Relaxed structures from a DFT study of S on O's site in HfZrO4 (Pc)

They can include metastable forms and reference structures, such as a clean host or a free molecule. Learned potentials proposed many of the starting structures, and made any amorphous part.

A periodic cell (Hf24O95SZr24, charge +2), relaxed in HSE06:
144
Lattice="-5.2703 -10.0914 5.0721 -5.2277 5.0457 -10.1443 5.2845 -5.0457 -10.1443" pbc="T T T"
Zr -0.093 -1.156 -17.73
O -1.353 -4.834 -16.487
O -1.397 0.181 -16.458
O -0.664 -2.13 -15.926
Hf 0.231 -3.81 -15.257
Hf -2.431 -6.205 -15.24
Hf -2.45 -1.182 -15.209
O -1.191 -4.788 -14.016
O -3.813 -0.177 -13.957
O -3.797 -5.233 -13.913
O -1.192 0.155 -13.923
O -1.827 -7.218 -13.511
O -4.442 -7.917 -13.379
O -4.529 -2.858 -13.405
O 0.733 -2.871 -13.411
O -1.908 -2.159 -13.384
Zr -0.086 -6.106 -12.893
Zr -2.663 -8.949 -12.796
Zr -5.371 -6.236 -12.679
Zr 2.526 -3.865 -12.664
Zr -2.775 -3.83 -12.677
Zr -2.777 1.177 -12.663
Zr -0.12 -1.209 -12.64
O -3.981 -10.046 -11.396
O -1.331 -9.989 -11.423
O 1.219 -5.277 -11.439
O 3.863 -4.869 -11.384
O -1.37 -4.801 -11.431
O -4.007 -0.201 -11.408
O -1.385 0.192 -11.4
O -4.032 -5.218 -11.336
O -2.516 -7.691 -10.968
S -0.872 -7.404 -10.855
O -5.822 -7.259 -10.868
O 1.936 -2.864 -10.876
O -5.925 -2.187 -10.907
O -3.347 2.194 -10.888
O -3.303 -2.889 -10.815
O -0.68 -2.166 -10.838
Hf 0.222 -3.862 -10.163
Hf -2.411 -11.258 -10.121
Hf -5.178 -8.985 -10.057
Hf 2.816 -6.248 -10.135
Hf -5.101 -3.826 -10.1
Hf -2.435 -1.166 -10.136
Hf -5.065 1.168 -10.143
Hf 0.376 -9.282 -10.023
Hf -2.531 -5.848 -9.973
O -3.813 -10.254 -8.873
O 1.418 -5.248 -8.898
O -6.436 -4.892 -8.862
O 4.076 -4.871 -8.863
O -1.199 -4.756 -8.854
O -3.802 -0.145 -8.89
O -6.434 0.177 -8.884
O -1.177 0.193 -8.877
O -1.163 -9.953 -8.834
O -3.877 -5.097 -8.746
O -4.471 -7.847 -8.453
O -7.124 -7.268 -8.355
O 0.74 -2.86 -8.351
O -7.113 -2.227 -8.359
O -1.911 -12.283 -8.327
O 0.724 -7.992 -8.292
O 3.355 -7.208 -8.317
O -1.967 -7.118 -8.254
O -4.522 -2.795 -8.332
O -1.914 -2.118 -8.303
O -4.543 2.201 -8.337
Zr -2.758 -8.877 -7.584
Zr 2.509 -8.888 -7.568
Zr -0.155 -6.267 -7.603
Zr -5.4 -6.226 -7.567
Zr -8.025 -3.874 -7.605
Zr 2.474 -3.874 -7.611
Zr -0.122 -1.169 -7.613
Zr -5.385 -1.146 -7.594
Zr -2.758 1.19 -7.622
Zr -0.14 -11.344 -7.517
Zr -2.763 -3.75 -7.497
O -4.022 -10.263 -6.333
O 1.222 -10.272 -6.298
O -1.409 -9.919 -6.308
O -9.291 -5.238 -6.32
O -4.039 -5.201 -6.278
O 1.22 -5.243 -6.343
O -6.665 -4.868 -6.327
O -1.394 -4.86 -6.323
O -3.998 -0.14 -6.344
O -1.373 0.215 -6.33
O -0.717 -12.3 -5.755
O -3.361 -7.883 -5.814
O 1.934 -7.916 -5.766
O -5.972 -7.248 -5.805
O -0.71 -7.238 -5.788
O -8.604 -2.853 -5.802
O 1.95 -2.872 -5.792
O -3.345 -2.811 -5.761
O -5.959 -2.156 -5.807
O -0.712 -2.195 -5.814
O -3.35 2.278 -5.847
Hf -5.074 -8.929 -5.066
Hf 0.17 -8.917 -5.052
Hf -7.704 -6.245 -5.092
Hf -2.458 -6.206 -5.067
Hf 0.186 -3.871 -5.083
Hf -5.082 -3.839 -5.055
Hf -2.399 -1.14 -5.074
Hf 0.192 -13.982 -5.05
Hf -2.453 -11.263 -5.047
O -3.801 -0.124 -3.857
O -3.819 -10.275 -3.804
O -1.2 -9.914 -3.793
O -9.072 -5.254 -3.809
O -3.836 -5.205 -3.776
O -6.451 -4.868 -3.818
O -1.214 -4.843 -3.815
O -1.178 0.171 -3.795
O -4.536 -7.939 -3.255
O -7.157 -7.223 -3.287
O -1.929 -7.217 -3.267
O 0.702 -2.872 -3.27
O -4.518 -2.818 -3.298
O -1.927 -2.164 -3.259
O -1.894 -12.281 -3.248
Zr -0.162 -6.197 -2.565
Zr -2.763 -8.92 -2.52
Zr -5.398 -6.271 -2.543
Zr -2.78 -3.851 -2.531
Zr -0.152 -1.195 -2.52
O -4.022 -10.302 -1.259
O -3.927 -5.374 -1.257
O -1.386 -4.849 -1.266
O -1.398 -9.934 -1.249
O -3.303 -7.966 -0.681
O -5.94 -7.237 -0.685
O -3.457 -2.899 -0.675
O -0.771 -2.213 -0.728
Hf -2.438 -11.279 0.009
Hf -5.059 -8.934 0.008
Hf -2.375 -6.284 -0.007
O -3.816 -10.305 1.27
O -3.762 -5.36 1.355
O -4.575 -7.956 1.842

A periodic cell (Hf24O95SZr24), relaxed in HSE06:
144
Lattice="-5.2703 -10.0914 5.0721 -5.2277 5.0457 -10.1443 5.2845 -5.0457 -10.1443" pbc="T T T"
Zr -0.132 -1.211 -17.757
O -1.37 -4.863 -16.471
O -1.418 0.136 -16.462
O -0.696 -2.197 -15.911
Hf -2.408 -6.233 -15.208
Hf 0.209 -3.872 -15.198
Hf -2.463 -1.218 -15.196
O -3.802 -5.247 -13.946
O -1.177 -4.89 -13.945
O -3.829 -0.199 -13.936
O -1.257 0.132 -13.901
O -4.493 -7.936 -13.412
O -1.865 -7.255 -13.41
O -4.519 -2.883 -13.398
O 0.709 -2.918 -13.358
O -1.899 -2.2 -13.389
Zr -2.717 -9.002 -12.829
Zr -5.363 -6.254 -12.665
Zr -0.098 -6.223 -12.658
Zr -2.767 -3.868 -12.688
Zr 2.52 -3.854 -12.689
Zr -2.777 1.17 -12.663
Zr -0.121 -1.205 -12.643
O -1.329 -9.942 -11.488
O -4.05 -10.316 -11.449
O -3.961 -5.229 -11.379
O 1.308 -5.214 -11.407
O 3.896 -4.847 -11.403
O -1.289 -4.733 -11.412
O -4.011 -0.198 -11.396
O -1.379 0.193 -11.392
O -5.956 -7.286 -10.874
O 1.972 -2.831 -10.872
O -5.945 -2.191 -10.858
O -3.329 2.169 -10.86
O -0.577 -7.089 -10.791
O -3.293 -2.866 -10.837
O -0.653 -2.135 -10.793
S -3.089 -8.067 -10.55
Hf -2.446 -11.231 -10.17
Hf 0.197 -8.884 -10.162
Hf -5.24 -9.037 -10.106
Hf 2.833 -6.213 -10.142
Hf -5.049 -3.855 -10.127
Hf 0.284 -3.821 -10.145
Hf -2.423 -1.161 -10.123
Hf -5.065 1.166 -10.138
Hf -2.298 -5.909 -10.045
O -3.907 -10.373 -8.877
O -1.201 -9.894 -8.91
O 1.467 -5.208 -8.867
O -6.421 -4.878 -8.884
O 4.079 -4.861 -8.867
O -3.81 -0.17 -8.871
O -6.45 0.18 -8.875
O -1.175 0.201 -8.872
O -3.786 -5.165 -8.834
O -1.114 -4.745 -8.816
O -1.919 -12.247 -8.354
O 0.699 -7.928 -8.32
O -7.186 -7.226 -8.328
O 3.324 -7.232 -8.332
O -4.542 -2.847 -8.318
O 0.758 -2.835 -8.323
O -7.173 -2.171 -8.334
O -1.92 -2.132 -8.291
O -4.553 2.155 -8.321
O -4.653 -7.995 -8.221
O -1.914 -7.076 -8.172
Zr -2.809 -8.864 -7.692
Zr -0.154 -11.256 -7.628
Zr 2.478 -8.928 -7.611
Zr -5.393 -6.236 -7.583
Zr -0.117 -6.233 -7.56
Zr -8.021 -3.864 -7.608
Zr 2.492 -3.842 -7.595
Zr -5.399 -1.167 -7.596
Zr -0.133 -1.159 -7.605
Zr -2.765 1.194 -7.593
Zr -2.762 -3.805 -7.533
O -1.39 -9.864 -6.367
O -9.276 -5.231 -6.357
O -6.652 -4.87 -6.352
O -3.994 -10.267 -6.347
O 1.237 -10.297 -6.34
O -4.029 -5.215 -6.317
O 1.229 -5.219 -6.309
O -1.393 -4.839 -6.296
O -4.02 -0.182 -6.324
O -1.384 0.2 -6.327
O -0.693 -12.26 -5.809
O -3.324 -7.899 -5.801
O 1.911 -7.93 -5.797
O -5.959 -7.228 -5.773
O -8.576 -2.886 -5.771
O 1.922 -2.858 -5.775
O -3.337 -2.843 -5.755
O -5.961 -2.192 -5.799
O -0.706 -2.179 -5.79
O -3.339 2.188 -5.768
O -0.665 -7.201 -5.72
Hf 0.175 -13.963 -5.089
Hf -2.417 -11.224 -5.091
Hf -5.051 -8.922 -5.087
Hf 0.176 -8.935 -5.078
Hf -7.698 -6.248 -5.104
Hf -2.439 -6.229 -5.073
Hf -5.07 -3.868 -5.066
Hf 0.174 -3.866 -5.057
Hf -2.43 -1.152 -5.062
O -9.106 -5.282 -3.864
O -6.447 -4.897 -3.855
O -3.809 -10.272 -3.815
O -1.185 -9.917 -3.807
O -3.822 -5.231 -3.803
O -1.207 -4.856 -3.785
O -3.819 -0.187 -3.801
O -1.192 0.189 -3.804
O -1.89 -12.267 -3.275
O -4.542 -7.938 -3.264
O -7.192 -7.213 -3.259
O -1.926 -2.166 -3.255
O -1.928 -7.221 -3.249
O -4.556 -2.883 -3.238
O 0.694 -2.876 -3.249
Zr -2.771 -8.918 -2.529
Zr -5.386 -6.244 -2.537
Zr -0.162 -6.232 -2.535
Zr -2.774 -3.868 -2.53
Zr -0.152 -1.181 -2.531
O -4.025 -10.273 -1.263
O -1.382 -9.925 -1.262
O -4.021 -5.23 -1.263
O -1.4 -4.863 -1.252
O -3.343 -7.905 -0.722
O -5.979 -7.233 -0.72
O -3.326 -2.868 -0.708
O -0.711 -2.18 -0.71
Hf -2.449 -11.266 0.009
Hf -5.08 -8.904 0.002
Hf -2.461 -6.218 0.001
O -3.833 -10.269 1.257
O -3.857 -5.219 1.25
O -4.568 -7.91 1.813

A periodic cell (Hf24O95SZr24, charge -1, net moment 1 μB), relaxed in HSE06:
144
Lattice="-5.2703 -10.0914 5.0721 -5.2277 5.0457 -10.1443 5.2845 -5.0457 -10.1443" pbc="T T T"
Zr -0.114 -1.182 -17.733
O -1.378 -4.886 -16.527
O -1.351 0.179 -16.485
O -0.702 -2.219 -15.953
Hf 0.176 -3.951 -15.343
Hf -2.427 -6.233 -15.219
Hf -2.428 -1.177 -15.222
O -3.804 -5.23 -13.959
O -1.197 -4.93 -14.037
O -3.862 -0.217 -13.971
O -1.266 0.352 -13.991
O -4.521 -7.917 -13.39
O -1.891 -7.229 -13.406
O -4.572 -2.906 -13.387
O -2.021 -2.111 -13.42
S 0.52 -3.011 -13.078
Zr -2.742 -8.901 -12.665
Zr -5.373 -6.219 -12.669
Zr -0.099 -6.187 -12.699
Zr -2.749 -3.832 -12.703
Zr -2.788 1.159 -12.66
Zr 2.687 -3.963 -12.633
Zr -0.325 -0.861 -12.55
O -4.006 -10.288 -11.394
O -1.393 -9.912 -11.382
O 1.338 -5.325 -11.396
O -3.99 -5.221 -11.414
O -1.363 -4.848 -11.434
O -4.018 -0.178 -11.398
O 3.959 -4.909 -11.347
O -1.399 0.414 -11.23
O -3.312 -7.89 -10.863
O -0.68 -7.225 -10.877
O -3.306 -2.848 -10.865
O -5.949 -2.189 -10.855
O -3.364 2.236 -10.85
O -5.926 -7.214 -10.838
O 2.056 -2.937 -10.718
O -0.698 -2.052 -10.699
Hf -2.41 -6.198 -10.16
Hf -5.044 -3.876 -10.153
Hf 0.241 -3.823 -10.22
Hf -2.456 -11.276 -10.11
Hf -5.042 -8.91 -10.146
Hf 0.183 -8.916 -10.141
Hf 2.825 -6.249 -10.121
Hf -2.44 -1.161 -10.094
Hf -5.055 1.173 -10.127
O -3.83 -10.229 -8.867
O -1.196 -9.921 -8.865
O -3.805 -5.23 -8.887
O 1.429 -5.23 -8.886
O 4.072 -4.87 -8.862
O -6.426 -4.844 -8.873
O -1.175 -4.832 -8.915
O -3.821 -0.161 -8.871
O -6.453 0.176 -8.895
O -1.175 0.197 -8.794
O -1.901 -12.301 -8.329
O -4.549 -7.917 -8.303
O 0.702 -7.92 -8.334
O -7.178 -7.17 -8.277
O -1.908 -7.206 -8.347
O 3.334 -7.225 -8.316
O -4.532 -2.874 -8.349
O 0.709 -2.876 -8.329
O -7.176 -2.174 -8.335
O -1.951 -2.14 -8.26
O -4.549 2.161 -8.302
Zr -0.142 -11.278 -7.598
Zr -2.771 -8.895 -7.585
Zr 2.463 -8.911 -7.615
Zr -5.405 -6.225 -7.588
Zr -0.144 -6.205 -7.635
Zr -8.015 -3.873 -7.603
Zr -2.762 -3.871 -7.612
Zr 2.487 -3.864 -7.623
Zr -5.406 -1.206 -7.633
Zr -0.133 -1.195 -7.585
Zr -2.752 1.178 -7.585
O 1.246 -5.236 -6.354
O -1.378 -4.858 -6.354
O -4.006 -0.236 -6.371
O 1.231 -10.282 -6.336
O -3.998 -10.219 -6.275
O -1.387 -9.907 -6.326
O -9.254 -5.232 -6.324
O -4.008 -5.212 -6.338
O -6.64 -4.832 -6.321
O -1.393 0.192 -6.28
O -0.689 -12.284 -5.789
O -3.328 -7.868 -5.778
O 1.908 -7.912 -5.797
O -0.706 -7.223 -5.797
O -8.585 -2.878 -5.782
O -3.322 -2.88 -5.77
O 1.937 -2.867 -5.79
O -5.954 -2.187 -5.803
O -0.685 -2.196 -5.776
O -3.36 2.172 -5.774
O -5.918 -7.153 -5.721
Hf 0.173 -8.914 -5.072
Hf -7.689 -6.214 -5.065
Hf -2.439 -6.199 -5.07
Hf -5.069 -3.869 -5.063
Hf 0.197 -3.895 -5.084
Hf -2.424 -1.208 -5.065
Hf 0.206 -13.968 -5.048
Hf -2.444 -11.261 -5.048
Hf -5.054 -8.873 -4.999
O -3.813 -10.264 -3.768
O -1.2 -9.912 -3.801
O -9.077 -5.225 -3.793
O -3.836 -5.228 -3.801
O -1.216 -4.851 -3.815
O -6.455 -4.849 -3.785
O -3.779 -0.214 -3.84
O -1.134 0.135 -3.772
O -1.934 -7.214 -3.258
O 0.705 -2.891 -3.282
O -1.913 -12.249 -3.22
O -4.545 -7.908 -3.199
O -7.189 -7.217 -3.247
O -4.55 -2.863 -3.247
O -1.913 -2.179 -3.23
Zr -2.769 -8.91 -2.505
Zr -5.427 -6.218 -2.514
Zr -0.16 -6.229 -2.54
Zr -2.787 -3.864 -2.525
Zr -0.099 -1.229 -2.503
O -4.049 -5.241 -1.255
O -1.412 -4.875 -1.273
O -4.031 -10.28 -1.24
O -1.398 -9.907 -1.249
O -3.344 -7.911 -0.694
O -5.992 -7.237 -0.703
O -3.334 -2.91 -0.677
O -0.732 -2.217 -0.711
Hf -2.442 -11.285 0.028
Hf -5.075 -8.919 0.01
Hf -2.46 -6.215 -0.002
O -3.821 -10.276 1.278
O -3.854 -5.237 1.267
O -4.567 -7.924 1.825

A periodic cell (Hf24O95SZr24, charge +2), relaxed in DD-r2SCAN (20.5% exact exchange):
144
Lattice="-5.2573 -10.0683 5.0593 -5.2122 5.0342 -10.1186 5.2723 -5.0342 -10.1186" pbc="T T T"
Zr -0.09 -1.154 -17.686
O -1.339 -4.82 -16.447
O -1.382 0.183 -16.42
O -0.656 -2.122 -15.873
Hf -2.423 -6.19 -15.205
Hf 0.231 -3.806 -15.22
Hf -2.441 -1.178 -15.173
O -1.195 -4.773 -13.984
O -3.793 -5.229 -13.886
O -3.807 -0.185 -13.928
O -1.192 0.162 -13.896
O -1.833 -7.192 -13.468
O -4.524 -2.864 -13.362
O 0.724 -2.878 -13.368
O -4.439 -7.911 -13.337
O -1.909 -2.142 -13.341
Zr -0.088 -6.095 -12.859
Zr -2.656 -8.93 -12.764
Zr -5.355 -6.221 -12.651
Zr -2.765 -3.824 -12.651
Zr 2.521 -3.86 -12.635
Zr -0.116 -1.205 -12.613
Zr -2.766 1.171 -12.634
O -3.96 -10.033 -11.366
O -1.319 -9.966 -11.397
O 1.225 -5.272 -11.411
O 3.863 -4.856 -11.357
O -1.358 -4.788 -11.405
O -3.987 -0.206 -11.382
O -1.371 0.194 -11.374
O -4.014 -5.208 -11.315
O -2.517 -7.683 -10.924
O -5.904 -2.178 -10.868
S -0.875 -7.39 -10.815
O -5.802 -7.237 -10.829
O -3.288 -2.89 -10.775
O 1.936 -2.864 -10.837
O -0.673 -2.158 -10.799
O -3.333 2.182 -10.849
Hf -2.406 -11.231 -10.099
Hf 2.809 -6.233 -10.112
Hf 0.222 -3.855 -10.139
Hf -5.088 -3.821 -10.078
Hf -2.427 -1.164 -10.113
Hf -5.051 1.162 -10.12
Hf 0.373 -9.267 -10.004
Hf -5.159 -8.966 -10.037
Hf -2.526 -5.83 -9.953
O -3.81 -10.241 -8.854
O 1.406 -5.245 -8.88
O -3.8 -0.155 -8.873
O -6.426 0.183 -8.866
O -1.181 0.198 -8.862
O -1.168 -9.923 -8.818
O -6.426 -4.874 -8.845
O 4.058 -4.855 -8.847
O -1.204 -4.735 -8.836
O -3.875 -5.094 -8.733
O -4.465 -7.842 -8.422
O -1.914 -12.245 -8.297
O 0.713 -7.987 -8.262
O -7.112 -7.241 -8.325
O 3.338 -7.182 -8.287
O 0.73 -2.866 -8.321
O -4.519 -2.803 -8.3
O -7.101 -2.211 -8.328
O -1.918 -2.102 -8.272
O -4.539 2.182 -8.308
O -1.972 -7.089 -8.223
Zr -2.747 -8.859 -7.568
Zr 2.503 -8.871 -7.553
Zr -0.152 -6.252 -7.586
Zr -5.385 -6.212 -7.55
Zr -8.002 -3.868 -7.588
Zr 2.469 -3.869 -7.594
Zr -0.12 -1.166 -7.596
Zr -5.369 -1.143 -7.578
Zr -2.75 1.183 -7.607
Zr -0.139 -11.318 -7.501
Zr -2.755 -3.745 -7.481
O 1.228 -10.252 -6.286
O -4.002 -10.244 -6.319
O -1.396 -9.894 -6.295
O -9.258 -5.231 -6.305
O -4.019 -5.194 -6.267
O 1.225 -5.236 -6.329
O -6.638 -4.853 -6.313
O -1.381 -4.847 -6.31
O -3.978 -0.147 -6.33
O -1.361 0.217 -6.317
O -3.348 -7.871 -5.787
O -5.951 -7.228 -5.779
O -0.704 -7.219 -5.762
O -8.577 -2.852 -5.777
O 1.949 -2.871 -5.767
O -0.706 -2.186 -5.788
O -5.938 -2.147 -5.779
O -3.338 2.265 -5.823
O -0.711 -12.268 -5.729
O 1.934 -7.904 -5.74
O -3.331 -2.812 -5.735
Hf -5.06 -8.913 -5.056
Hf -7.683 -6.229 -5.08
Hf -2.45 -6.192 -5.058
Hf 0.186 -3.865 -5.072
Hf -2.395 -1.136 -5.065
Hf 0.191 -13.954 -5.04
Hf -2.447 -11.237 -5.038
Hf 0.17 -8.9 -5.044
Hf -5.068 -3.834 -5.046
O -3.798 -0.132 -3.853
O -3.816 -10.26 -3.8
O -1.204 -9.885 -3.789
O -9.055 -5.25 -3.803
O -3.833 -5.203 -3.774
O -6.439 -4.853 -3.815
O -1.218 -4.825 -3.81
O -1.183 0.177 -3.792
O -7.147 -7.198 -3.27
O 0.691 -2.878 -3.254
O -4.516 -2.824 -3.282
O -1.899 -12.243 -3.232
O -4.533 -7.935 -3.237
O -1.933 -7.191 -3.25
O -1.931 -2.149 -3.242
Zr -0.161 -6.183 -2.561
Zr -2.755 -8.902 -2.516
Zr -5.383 -6.257 -2.542
Zr -2.772 -3.844 -2.528
Zr -0.151 -1.192 -2.517
O -4.004 -10.283 -1.258
O -3.911 -5.365 -1.258
O -1.376 -4.836 -1.265
O -1.387 -9.907 -1.247
O -3.291 -7.952 -0.667
O -5.921 -7.216 -0.67
O -3.444 -2.899 -0.661
O -0.766 -2.205 -0.716
Hf -2.433 -11.252 0.006
Hf -5.047 -8.917 0.006
Hf -2.37 -6.268 -0.008
O -3.815 -10.291 1.262
O -3.763 -5.36 1.345
O -4.573 -7.952 1.847

A periodic cell (Hf24O95SZr24), relaxed in DD-r2SCAN (20.5% exact exchange):
144
Lattice="-5.2573 -10.0683 5.0593 -5.2122 5.0342 -10.1186 5.2723 -5.0342 -10.1186" pbc="T T T"
Zr -0.128 -1.209 -17.716
O -1.355 -4.85 -16.432
O -1.404 0.135 -16.424
O -0.688 -2.19 -15.86
Hf -2.4 -6.219 -15.172
Hf 0.21 -3.868 -15.162
Hf -2.454 -1.216 -15.16
O -3.797 -5.245 -13.916
O -1.18 -4.873 -13.915
O -3.823 -0.207 -13.906
O -1.258 0.136 -13.873
O -4.489 -7.93 -13.373
O -1.866 -7.23 -13.368
O -4.514 -2.89 -13.355
O 0.701 -2.924 -13.316
O -1.901 -2.185 -13.346
Zr -2.711 -8.984 -12.797
Zr -2.756 -3.863 -12.66
Zr 2.516 -3.849 -12.66
Zr -5.346 -6.24 -12.636
Zr -0.097 -6.21 -12.628
Zr -0.119 -1.203 -12.614
Zr -2.767 1.165 -12.632
O -1.316 -9.915 -11.458
O -4.028 -10.299 -11.423
O -3.943 -5.22 -11.353
O 1.312 -5.207 -11.38
O 3.894 -4.836 -11.378
O -1.278 -4.722 -11.385
O -3.991 -0.204 -11.369
O -1.366 0.193 -11.366
O -5.939 -7.269 -10.836
O -3.279 -2.866 -10.797
O 1.972 -2.83 -10.835
O -5.925 -2.183 -10.82
O -0.647 -2.128 -10.754
O -3.314 2.157 -10.82
O -0.569 -7.068 -10.748
S -3.082 -8.046 -10.52
Hf -2.438 -11.208 -10.146
Hf -5.224 -9.021 -10.082
Hf 0.196 -8.869 -10.139
Hf 2.826 -6.2 -10.119
Hf -5.036 -3.851 -10.104
Hf 0.284 -3.816 -10.12
Hf -2.416 -1.158 -10.1
Hf -5.051 1.159 -10.115
Hf -2.292 -5.894 -10.024
O -3.901 -10.357 -8.862
O -1.202 -9.869 -8.892
O -6.412 -4.861 -8.866
O 4.06 -4.845 -8.851
O -3.807 -0.18 -8.855
O -6.439 0.185 -8.858
O -1.179 0.206 -8.856
O -3.784 -5.164 -8.818
O 1.456 -5.206 -8.849
O -1.119 -4.727 -8.799
O -1.921 -12.211 -8.324
O 0.69 -7.924 -8.289
O -7.173 -7.199 -8.297
O 3.308 -7.206 -8.303
O -4.536 -2.854 -8.288
O 0.75 -2.842 -8.294
O -7.161 -2.157 -8.305
O -1.923 -2.117 -8.261
O -4.548 2.137 -8.291
O -4.649 -7.992 -8.189
O -1.918 -7.05 -8.14
Zr -2.797 -8.847 -7.671
Zr -0.151 -11.232 -7.611
Zr 2.474 -8.911 -7.594
Zr -5.375 -6.223 -7.568
Zr -7.997 -3.859 -7.592
Zr 2.488 -3.837 -7.579
Zr -5.383 -1.165 -7.58
Zr -0.131 -1.157 -7.589
Zr -2.755 1.186 -7.577
Zr -0.114 -6.218 -7.545
Zr -2.753 -3.801 -7.517
O -1.378 -9.84 -6.352
O 1.244 -10.28 -6.326
O -3.975 -10.25 -6.334
O -9.242 -5.226 -6.343
O -4.008 -5.209 -6.303
O 1.235 -5.214 -6.296
O -6.624 -4.857 -6.338
O -1.38 -4.826 -6.283
O -4 -0.188 -6.31
O -1.371 0.201 -6.313
O -0.687 -12.23 -5.784
O -3.311 -7.889 -5.773
O 1.911 -7.919 -5.77
O -5.941 -2.185 -5.773
O -0.699 -2.172 -5.764
O -5.938 -7.209 -5.747
O -0.658 -7.183 -5.695
O -8.548 -2.887 -5.745
O 1.921 -2.859 -5.749
O -3.324 -2.844 -5.729
O -3.325 2.175 -5.742
Hf 0.174 -13.935 -5.079
Hf -2.411 -11.199 -5.081
Hf -5.038 -8.906 -5.078
Hf 0.176 -8.918 -5.067
Hf -7.677 -6.233 -5.093
Hf -2.432 -6.214 -5.063
Hf -5.057 -3.864 -5.056
Hf -2.424 -1.15 -5.053
Hf 0.174 -3.862 -5.047
O -9.091 -5.279 -3.859
O -6.436 -4.882 -3.851
O -3.807 -10.258 -3.811
O -1.189 -9.889 -3.802
O -3.818 -5.228 -3.799
O -1.211 -4.84 -3.782
O -3.817 -0.197 -3.797
O -1.196 0.194 -3.801
O -1.894 -12.23 -3.258
O -4.538 -7.934 -3.246
O -7.181 -7.187 -3.241
O -1.932 -7.196 -3.232
O -4.554 -2.89 -3.22
O 0.684 -2.883 -3.231
O -1.929 -2.152 -3.238
Zr -2.763 -8.902 -2.526
Zr -5.37 -6.231 -2.534
Zr -0.161 -6.219 -2.531
Zr -2.766 -3.863 -2.527
Zr -0.151 -1.178 -2.528
O -4.006 -10.257 -1.262
O -1.371 -9.9 -1.26
O -4.003 -5.224 -1.262
O -1.389 -4.85 -1.252
O -3.331 -7.894 -0.709
O -5.96 -7.215 -0.707
O -3.314 -2.868 -0.695
O -0.706 -2.172 -0.697
Hf -2.445 -11.241 0.006
Hf -5.067 -8.889 -0.001
Hf -2.456 -6.203 -0.002
O -3.832 -10.255 1.248
O -3.854 -5.216 1.241
O -4.564 -7.906 1.816
